Relaxed surfaces of Sc3SnN2 (P63/mmc)

Miller indices refer to the conventional cell with roughly a = 3.3 Å, c = 19.4 Å. A slab's termination, or an adsorbate's site, needn't be the most stable one. Unless it was free, the lattice is the bulk crystal's, which may come from another functional.

A (0001) slab (4 N, 6 Sc and 2 Sn atoms), relaxed in r2SCAN with the first 5 atoms held:
12
Lattice="3.258 0 0 -1.629 2.8215 0 0 0 32.0388" pbc="T T F"
Sc 0 1.881 12.357
Sn 0 0 14.798
Sc 0 1.881 17.24
N 1.629 0.94 18.36
Sc 0 0 19.694
Sc 1.629 0.94 7.436
N 0 1.881 8.581
Sc 0 0 9.899
N 1.629 0.94 11.252
N 0 1.881 21.017
Sc 1.629 0.94 22.164
Sn 0 0 24.761

A (10-12) slab (16 N, 24 Sc and 8 Sn atoms), relaxed in r2SCAN:
48
Lattice="3.258 0 0 0 20.3776 0 0 0 28.007" pbc="T T F"
Sc 1.629 6.648 7.626
Sn 1.629 3.833 8.247
N 0 7.369 8.698
Sc 0 1.356 9.01
N 1.629 0.098 9.597
Sc 1.629 8.348 10.053
Sc 0 5.759 10.223
Sc 0 18.922 10.172
N 1.629 17.425 10.555
Sn 1.629 13.334 10.983
Sc 0 16.061 10.98
N 0 9.378 11.149
Sn 0 3.107 11.435
N 1.629 6.664 11.43
Sc 1.629 0.622 11.723
Sc 1.629 10.417 12.119
N 0 19.62 12.23
Sc 0 7.758 12.66
Sc 1.629 18.073 12.707
Sc 1.629 5.124 13.047
N 0 16.517 13.123
Sc 1.629 15.164 13.622
Sn 0 12.584 13.669
N 1.629 8.888 13.836
N 0 6.02 14.17
Sn 1.629 2.324 14.338
Sc 0 20.122 14.385
N 1.629 18.769 14.884
Sc 0 9.785 14.96
Sc 1.629 7.15 15.347
Sc 0 17.213 15.3
N 1.629 15.666 15.777
Sc 0 4.492 15.888
Sc 0 14.286 16.284
N 0 8.245 16.577
Sn 1.629 11.802 16.572
N 1.629 5.531 16.858
Sn 0 1.575 17.024
Sc 1.629 19.225 17.027
N 0 17.861 17.452
Sc 1.629 9.149 17.784
Sc 1.629 16.364 17.835
Sc 0 6.56 17.954
N 0 14.811 18.41
Sc 1.629 13.553 18.997
N 1.629 7.539 19.309
Sn 0 11.075 19.76
Sc 0 8.26 20.381

A (10-10) slab (16 N, 24 Sc and 8 Sn atoms), relaxed in r2SCAN with the first 24 atoms held:
48
Lattice="3.258 0 0 0 19.5807 0 0 0 29.0073" pbc="T T F"
N 1.629 1.334 12.152
N 1.629 8.456 12.152
Sc 1.629 12.244 12.152
Sc 1.629 17.127 12.152
Sc 0 0 13.093
Sn 0 4.895 13.093
Sc 0 9.79 13.093
Sn 0 14.686 13.093
Sc 1.629 2.453 14.033
Sc 1.629 7.337 14.033
N 1.629 11.124 14.033
N 1.629 18.247 14.033
N 0 1.334 14.974
N 0 8.456 14.974
Sc 0 12.244 14.974
Sc 0 17.127 14.974
Sc 1.629 0 15.914
Sn 1.629 4.895 15.914
Sc 1.629 9.79 15.914
Sn 1.629 14.686 15.914
Sc 0 2.453 16.855
Sc 0 7.337 16.855
N 0 11.124 16.855
N 0 18.247 16.855
Sn 0 4.895 7.401
Sc 1.629 2.422 8.482
Sc 1.629 7.368 8.482
N 0 1.359 9.377
N 0 8.431 9.377
Sn 1.629 4.895 10.2
Sc 1.629 0.028 10.428
Sc 1.629 9.763 10.428
Sc 0 2.512 11.238
Sc 0 7.278 11.238
N 0 11.075 11.279
N 0 18.296 11.279
N 1.629 1.284 17.729
N 1.629 8.506 17.729
Sc 1.629 12.302 17.769
Sc 1.629 17.069 17.769
Sc 0 9.818 18.58
Sc 0 19.553 18.58
Sn 0 14.686 18.807
N 1.629 11.149 19.63
N 1.629 18.222 19.63
Sc 0 12.213 20.525
Sc 0 17.158 20.525
Sn 1.629 14.686 21.606

A (10-18) slab (24 N, 36 Sc and 12 Sn atoms), relaxed in r2SCAN with the first 28 atoms held:
72
Lattice="3.258 0 0 0 29.8812 0 0 0 25.3855" pbc="T T F"
Sc 1.629 17.991 10.54
Sc 1.629 25.453 10.531
Sc 0 9.802 11.148
Sc 0 2.34 11.156
N 1.629 11.246 11.377
N 0 0.185 11.543
Sn 0 5.361 11.768
Sc 0 12.831 11.768
Sn 0 20.301 11.768
Sc 0 27.772 11.768
N 0 25.477 11.993
N 1.629 14.415 12.16
Sc 0 15.859 12.389
Sc 0 23.322 12.38
Sc 1.629 0.208 13.005
Sc 1.629 7.671 12.997
N 0 9.115 13.226
N 1.629 27.935 13.392
Sn 1.629 3.229 13.617
Sc 1.629 10.7 13.617
Sn 1.629 18.17 13.617
Sc 1.629 25.64 13.617
N 1.629 23.345 13.842
N 0 12.284 14.009
Sc 1.629 13.728 14.238
Sc 1.629 21.191 14.229
Sc 0 5.54 14.845
Sc 0 27.958 14.854
Sc 0 6.314 7.383
Sc 0 14.087 7.499
Sn 0 9.559 7.846
N 1.629 15.458 7.756
Sn 0 24.725 7.848
N 0 4.375 7.976
Sc 0 1.996 8.224
Sc 0 16.994 8.188
N 1.629 18.649 8.484
N 0 29.774 8.493
Sc 0 20.03 8.713
Sc 0 27.692 8.681
Sc 1.629 4.449 9.251
Sc 1.629 11.885 9.272
N 0 13.35 9.516
N 1.629 2.268 9.615
Sn 1.629 22.538 9.632
Sn 1.629 7.537 9.799
Sc 1.629 0.005 9.901
Sc 1.629 14.927 9.951
N 1.629 27.638 10.112
N 0 16.521 10.295
N 1.629 7.009 15.091
N 0 25.773 15.274
Sc 0 8.604 15.434
Sc 0 23.526 15.485
Sn 0 15.993 15.587
Sn 0 0.993 15.754
N 0 21.262 15.77
N 1.629 10.18 15.87
Sc 0 11.646 16.113
Sc 0 19.082 16.134
Sc 1.629 3.5 16.673
Sc 1.629 25.72 16.705
N 0 4.882 16.902
N 1.629 23.638 16.892
Sc 1.629 6.537 17.197
Sc 1.629 21.534 17.162
N 1.629 19.156 17.409
Sn 1.629 13.972 17.54
Sn 1.629 28.686 17.537
N 0 8.072 17.63
Sc 1.629 9.443 17.886
Sc 1.629 17.216 18.003

A (20-23) slab (32 N, 48 Sc and 16 Sn atoms), relaxed in r2SCAN with the first 51 atoms held:
96
Lattice="3.258 0 0 1.629 40.0657 0 0 0 29.3221" pbc="T T F"
Sc 3.258 16.343 11.873
Sc 1.629 38.874 11.931
Sc 1.629 21.338 11.99
Sc 1.629 31.305 12.22
Sn 1.629 13.758 12.276
N 3.258 10.078 12.443
Sc 3.258 28.708 12.621
N 3.258 37.371 12.569
N 3.258 20.045 12.673
N 1.629 7.272 12.799
Sn 3.258 3.593 12.966
Sc 1.629 26.111 13.022
Sc 1.629 18.543 13.31
Sc 1.629 36.078 13.252
Sc 1.629 1.007 13.369
Sc 1.629 10.974 13.599
Sn 3.258 33.493 13.655
N 1.629 29.813 13.822
N 3.258 17.04 13.948
Sc 3.258 8.377 14
N 1.629 39.78 14.052
N 3.258 27.007 14.178
Sn 1.629 23.327 14.344
Sc 1.629 5.781 14.401
Sc 1.629 15.747 14.631
Sc 3.258 20.742 14.748
Sc 3.258 38.277 14.689
Sn 3.258 13.162 15.034
Sc 3.258 30.709 14.978
N 1.629 9.482 15.201
N 1.629 36.775 15.327
N 1.629 19.449 15.431
Sc 1.629 28.112 15.379
N 3.258 6.676 15.556
Sn 1.629 2.996 15.723
Sc 3.258 25.515 15.78
Sc 3.258 35.482 16.009
Sc 3.258 0.411 16.127
Sc 3.258 17.947 16.068
Sc 3.258 10.378 16.357
Sn 1.629 32.897 16.413
N 3.258 29.217 16.58
N 1.629 16.444 16.706
Sc 1.629 7.781 16.758
N 3.258 39.184 16.81
N 1.629 26.411 16.935
Sn 3.258 22.731 17.102
Sc 3.258 5.185 17.158
Sc 3.258 15.151 17.388
Sc 1.629 37.681 17.447
Sc 1.629 20.146 17.506
Sn 3.258 4.818 7.399
Sc 1.629 27.365 7.684
Sc 1.629 2.178 7.936
Sn 1.629 24.481 8.484
N 3.258 0.95 8.586
N 3.258 28.17 8.695
Sc 1.629 7.008 8.978
Sc 3.258 21.883 9.276
Sc 3.258 39.498 9.326
N 1.629 20.656 9.932
N 1.629 38.039 9.878
Sc 1.629 29.258 10.039
Sn 1.629 4.224 10.136
N 3.258 7.848 10.076
Sc 3.258 26.622 10.257
Sc 3.258 36.715 10.469
Sc 3.258 1.672 10.653
Sc 3.258 19.119 10.693
Sn 1.629 34.049 10.804
N 3.258 30.275 11.147
N 1.629 0.322 11.295
N 1.629 17.678 11.263
Sc 1.629 8.975 11.376
N 1.629 27.58 11.418
Sn 3.258 23.915 11.497
Sc 3.258 6.34 11.651
Sc 1.629 30.176 17.736
Sn 1.629 12.572 17.881
N 3.258 8.894 17.955
Sc 3.258 27.51 17.977
N 3.258 18.811 18.116
N 3.258 36.147 18.1
N 1.629 6.139 18.252
Sc 1.629 17.371 18.685
Sc 1.629 34.868 18.718
Sc 1.629 9.859 19.117
Sc 3.258 7.238 19.342
N 1.629 28.625 19.306
N 3.258 15.833 19.446
Sn 3.258 32.305 19.499
Sc 1.629 14.606 20.101
Sc 3.258 29.43 20.311
N 1.629 8.299 20.678
Sn 3.258 12.003 20.887
Sc 3.258 9.115 21.69

A (10-13) slab (16 N, 24 Sc and 8 Sn atoms), relaxed in r2SCAN with the first 21 atoms held:
48
Lattice="3.258 0 0 1.629 21.3319 0 0 0 28.0696" pbc="T T F"
N 1.629 16.376 11.779
Sn 1.629 12.36 12.092
Sc 3.258 14.975 12.198
Sc 1.629 4.122 12.63
Sc 3.258 6.748 12.74
Sc 1.629 9.373 12.85
Sc 1.629 19.852 13.282
Sn 1.629 1.135 13.387
N 3.258 18.451 13.701
N 3.258 4.777 13.937
Sc 1.629 16.854 14.035
N 1.629 7.599 14.132
N 3.258 15.256 14.369
Sn 3.258 11.241 14.682
Sc 1.629 13.855 14.788
Sc 3.258 3.003 15.22
Sc 1.629 5.628 15.33
Sc 3.258 8.253 15.44
Sc 3.258 18.732 15.872
Sn 3.258 0.015 15.977
N 1.629 17.332 16.291
Sc 1.629 6.406 7.641
Sn 1.629 3.428 7.862
Sc 3.258 0.741 8.162
N 3.258 20.74 8.579
N 3.258 7 8.789
Sc 1.629 19.117 9.023
N 3.258 17.544 9.283
Sc 1.629 16.192 9.64
Sc 3.258 5.174 10.016
Sc 1.629 7.794 10.315
Sn 3.258 2.294 10.716
Sc 3.258 21.031 10.746
N 1.629 19.584 11.117
N 1.629 5.883 11.346
Sc 3.258 17.987 11.491
N 3.258 8.58 11.604
N 1.629 3.786 16.448
Sc 3.258 15.804 16.507
N 3.258 6.48 16.718
N 1.629 14.138 16.93
Sc 3.258 12.811 17.328
Sn 1.629 10.156 17.576
Sc 3.258 4.54 17.738
Sc 1.629 7.169 18.046
N 1.629 5.294 19.243
Sn 3.258 8.867 20.196
Sc 3.258 5.887 20.4

A (10-11) slab (16 N, 24 Sc and 8 Sn atoms), relaxed in r2SCAN with the first 24 atoms held:
48
Lattice="3.258 0 0 1.629 19.7829 0 0 0 28.9803" pbc="T T F"
N 3.258 10.474 12.062
Sc 1.629 18.978 12.337
N 1.629 7.699 12.612
Sn 3.258 4.04 13.035
N 3.258 17.524 13.078
Sc 1.629 11.448 13.152
Sc 1.629 1.489 13.618
Sc 3.258 8.885 13.733
Sc 1.629 16.282 13.849
Sc 1.629 6.323 14.314
N 3.258 0.247 14.389
Sn 3.258 13.731 14.432
N 1.629 10.072 14.855
Sc 3.258 18.576 15.13
N 3.258 7.297 15.405
Sn 1.629 3.638 15.828
Sc 3.258 11.045 15.945
N 1.629 17.121 15.87
Sc 3.258 1.087 16.41
Sc 1.629 8.483 16.526
Sc 3.258 15.879 16.642
Sc 3.258 5.921 17.107
Sn 1.629 13.328 17.224
N 3.258 19.628 17.182
Sn 3.258 4.876 7.397
Sc 1.629 2.281 8.116
Sc 1.629 7.171 8.819
N 3.258 1.101 8.851
Sc 3.258 19.421 9.695
N 3.258 8.084 9.856
Sn 1.629 4.474 10.169
N 1.629 18.007 10.347
Sc 3.258 1.964 10.861
Sc 3.258 16.725 11.032
Sc 1.629 9.302 11.075
Sc 3.258 6.69 11.532
N 1.629 0.663 11.596
Sn 1.629 14.097 11.555
N 3.258 9.679 17.643
Sc 1.629 18.197 17.796
N 1.629 6.951 18.132
N 3.258 16.69 18.644
Sc 1.629 10.73 18.727
Sc 3.258 8.126 19.14
Sc 1.629 15.499 19.369
Sn 3.258 12.979 20.335
N 1.629 9.283 20.396
Sc 3.258 10.166 21.347

A (10-15) slab (20 N, 30 Sc and 10 Sn atoms), relaxed in r2SCAN with the first 23 atoms held:
60
Lattice="3.258 0 0 1.629 24.1334 0 0 0 25.7737" pbc="T T F"
Sc 3.258 0.455 10.785
Sn 1.629 21.508 10.884
Sc 1.629 2.996 11.456
Sn 3.258 8.617 12.028
Sc 3.258 5.536 12.127
N 1.629 0.814 12.202
Sc 1.629 17.328 12.509
N 3.258 12.605 12.584
Sc 1.629 14.238 12.601
N 3.258 15.87 12.617
Sc 1.629 11.148 12.693
N 3.258 3.528 12.999
Sc 3.258 22.939 13.074
Sn 3.258 19.859 13.173
Sc 3.258 1.346 13.745
Sn 1.629 6.967 14.318
Sc 1.629 3.886 14.416
N 1.629 23.298 14.492
Sc 3.258 15.678 14.798
N 1.629 10.956 14.873
Sc 3.258 12.588 14.89
N 1.629 14.22 14.907
Sc 3.258 9.498 14.982
Sn 3.258 11.823 7.251
Sc 3.258 8.663 7.56
N 1.629 3.94 7.972
Sc 1.629 20.523 8.005
Sc 1.629 14.46 8.113
N 3.258 15.896 8.094
N 3.258 19.136 8.107
Sc 1.629 17.452 8.175
Sn 3.258 23.121 8.397
Sc 1.629 2.124 8.531
N 3.258 6.998 8.626
Sc 3.258 4.719 8.879
Sn 1.629 10.352 9.594
N 3.258 2.391 9.95
Sc 1.629 7.199 9.855
N 1.629 14.244 10.296
N 1.629 17.495 10.336
Sc 3.258 18.972 10.276
Sc 3.258 12.801 10.391
Sc 3.258 15.858 10.35
N 1.629 5.228 10.812
N 1.629 1.907 15.318
Sc 1.629 21.256 15.39
Sn 1.629 18.165 15.633
Sc 3.258 23.868 15.99
Sc 3.258 2.171 16.714
N 3.258 21.733 16.819
Sn 3.258 5.278 16.855
N 3.258 9.314 17.134
Sc 1.629 11.007 17.058
N 3.258 12.566 17.124
Sc 1.629 14.01 17.092
Sc 1.629 7.916 17.22
N 3.258 0.219 17.349
Sc 3.258 19.767 17.778
Sn 3.258 16.638 17.939
Sc 1.629 22.504 18.157

A (10-16) slab (20 N, 30 Sc and 10 Sn atoms), relaxed in r2SCAN with the first 24 atoms held:
60
Lattice="3.258 0 0 0 25.8841 0 0 0 25.2292" pbc="T T F"
Sc 0 11.726 10.644
N 1.629 13.188 10.665
Sc 1.629 1.87 10.826
Sc 0 14.812 10.826
N 1.629 16.437 10.987
Sc 0 17.898 11.007
N 1.629 25.515 11.376
Sc 0 4.341 11.719
Sn 0 7.419 11.893
Sn 1.629 20.361 11.893
Sc 1.629 23.438 12.067
N 0 2.264 12.41
Sc 1.629 9.881 12.778
N 0 11.343 12.799
Sc 0 0.025 12.96
Sc 1.629 12.967 12.96
N 0 14.591 13.121
Sc 1.629 16.053 13.142
N 0 23.67 13.51
Sc 1.629 2.496 13.853
Sn 1.629 5.573 14.027
Sn 0 18.515 14.027
Sc 0 21.593 14.201
N 1.629 0.419 14.544
Sc 0 7.793 7.419
Sn 0 11.002 7.416
Sn 1.629 24.123 7.399
Sc 1.629 1.189 7.868
N 0 6.002 8.353
Sc 1.629 13.577 8.505
N 0 15.019 8.603
Sc 0 3.84 8.717
Sc 1.629 16.569 8.804
N 0 18.264 8.872
Sc 1.629 19.654 8.895
N 0 1.49 9.222
Sn 0 22.254 9.476
Sc 1.629 6.251 9.607
Sn 1.629 9.349 9.605
Sc 0 25.272 9.918
N 1.629 4.12 10.247
Sc 0 8.042 14.849
N 1.629 9.522 14.924
Sc 0 11.148 15.042
Sc 1.629 24.126 15.107
N 1.629 12.753 15.246
Sc 0 14.237 15.268
N 1.629 21.951 15.64
Sc 0 0.592 15.995
Sn 1.629 16.628 16.346
Sn 0 3.684 16.396
N 0 24.523 16.435
Sc 1.629 19.778 16.762
Sc 1.629 6.283 16.973
N 0 7.684 17.002
Sc 0 22.395 17.043
Sc 1.629 9.35 17.07
N 0 10.94 17.294
Sc 1.629 12.336 17.339
N 0 20.511 17.639

A (20-21) slab (32 N, 48 Sc and 16 Sn atoms), relaxed in r2SCAN with the first 54 atoms held:
96
Lattice="3.258 0 0 1.629 39.2629 0 0 0 29.968" pbc="T T F"
N 1.629 0.993 11.884
Sc 1.629 29.092 12.023
N 3.258 17.929 12.162
N 1.629 8.097 12.396
Sc 3.258 21.707 12.434
Sn 1.629 33.975 12.375
Sc 1.629 11.874 12.668
Sc 1.629 38.857 12.727
Sc 3.258 26.578 12.785
Sc 1.629 16.745 13.019
Sn 3.258 4.477 13.078
N 3.258 30.355 13.057
N 1.629 20.523 13.291
Sc 3.258 9.36 13.43
N 3.258 37.459 13.569
Sc 1.629 1.974 13.841
Sn 3.258 14.242 13.782
N 1.629 27.627 13.803
Sc 3.258 19.125 14.134
Sc 1.629 31.404 14.075
Sc 1.629 6.845 14.192
Sc 1.629 36.275 14.426
N 1.629 10.622 14.464
Sn 3.258 24.007 14.485
N 3.258 0.79 14.699
Sc 3.258 28.89 14.837
N 1.629 17.726 14.976
N 3.258 7.894 15.21
Sc 1.629 21.504 15.248
Sn 3.258 33.772 15.189
Sc 3.258 11.671 15.483
Sc 3.258 38.655 15.541
Sc 1.629 26.375 15.599
Sc 3.258 16.542 15.833
Sn 1.629 4.274 15.893
N 1.629 30.153 15.871
N 3.258 20.32 16.106
Sc 1.629 9.157 16.244
N 1.629 37.257 16.383
Sn 1.629 14.039 16.596
N 3.258 27.424 16.617
Sc 3.258 1.771 16.655
Sc 1.629 18.922 16.948
Sc 3.258 31.201 16.89
Sc 3.258 6.642 17.006
Sc 3.258 36.073 17.241
N 3.258 10.42 17.278
Sn 1.629 23.804 17.3
N 1.629 0.587 17.513
Sc 1.629 28.687 17.651
N 3.258 17.524 17.79
N 1.629 7.691 18.025
Sn 1.629 33.569 18.003
Sc 3.258 21.301 18.062
Sn 3.258 4.903 7.398
Sc 1.629 2.364 8.297
Sc 1.629 7.284 8.656
Sn 3.258 24.39 8.799
N 3.258 1.24 9.114
N 3.258 8.277 9.628
Sc 1.629 21.855 9.692
Sc 1.629 26.766 10.022
Sc 3.258 39.105 10.058
Sn 1.629 4.694 10.191
N 3.258 20.723 10.501
Sc 1.629 9.526 10.77
N 1.629 37.74 10.811
N 3.258 27.812 10.975
Sc 3.258 2.243 11.059
Sc 3.258 6.99 11.399
Sc 1.629 19.305 11.45
Sn 1.629 24.206 11.611
Sc 3.258 36.519 11.59
N 3.258 10.773 11.713
Sc 1.629 38.468 18.227
Sc 1.629 11.518 18.277
Sc 3.258 26.195 18.447
Sc 1.629 16.283 18.617
N 3.258 29.966 18.68
Sc 3.258 8.97 18.92
N 1.629 20.072 18.85
N 3.258 37.026 19.18
N 1.629 27.289 19.378
Sn 3.258 13.828 19.483
Sc 3.258 18.703 19.604
Sc 1.629 31.095 19.685
Sc 1.629 35.891 19.987
N 1.629 10.242 20.054
Sc 3.258 28.54 20.298
N 1.629 17.298 20.555
Sc 3.258 11.238 21.02
Sn 3.258 33.454 21.128
Sc 3.258 16.173 21.372
N 1.629 29.78 21.461
Sn 1.629 13.629 22.273
Sc 3.258 30.733 22.344

A (10-16) slab (20 N, 30 Sc and 10 Sn atoms), relaxed in r2SCAN with the first 24 atoms held:
60
Lattice="3.258 0 0 0 25.8841 0 0 0 25.203" pbc="T T F"
Sc 1.629 2.496 10.659
Sn 1.629 5.573 10.833
Sn 0 18.515 10.833
Sc 0 21.593 11.007
N 1.629 0.419 11.35
Sc 0 8.036 11.719
N 1.629 9.497 11.739
Sc 0 11.122 11.9
Sc 1.629 24.064 11.9
N 1.629 12.746 12.061
Sc 0 14.208 12.082
N 1.629 21.824 12.451
Sc 0 0.651 12.793
Sn 0 3.728 12.968
Sn 1.629 16.67 12.968
Sc 1.629 19.747 13.142
N 0 24.458 13.484
Sc 1.629 6.19 13.853
N 0 7.652 13.874
Sc 1.629 9.276 14.035
Sc 0 22.218 14.035
N 0 10.901 14.196
Sc 1.629 12.362 14.216
N 0 19.979 14.585
Sc 0 11.763 7.51
N 1.629 13.163 7.568
Sc 1.629 1.549 7.785
Sc 0 14.747 7.791
N 1.629 16.415 7.864
Sc 0 17.817 7.891
N 1.629 25.508 8.407
Sc 0 4.245 8.467
Sn 0 7.375 8.536
Sn 1.629 20.42 8.459
Sc 1.629 23.505 8.867
N 0 2.176 9.189
Sc 1.629 9.841 9.577
N 0 11.325 9.604
Sc 1.629 12.938 9.816
Sc 0 25.86 9.803
N 0 14.567 9.935
Sc 1.629 16.048 10.014
N 0 23.642 10.283
Sc 1.629 24.723 14.942
Sn 0 14.735 15.239
Sn 1.629 1.883 15.319
Sc 0 17.918 15.293
N 1.629 22.703 15.578
Sc 0 4.437 15.976
N 1.629 5.829 15.988
Sc 0 7.519 16.057
N 1.629 9.065 16.255
Sc 0 10.506 16.353
N 1.629 17.99 16.531
Sc 1.629 20.323 16.466
Sc 0 22.88 17.016
Sn 0 0.171 17.431
Sn 1.629 13.055 17.44
Sc 1.629 16.232 17.424
N 0 21.031 17.447
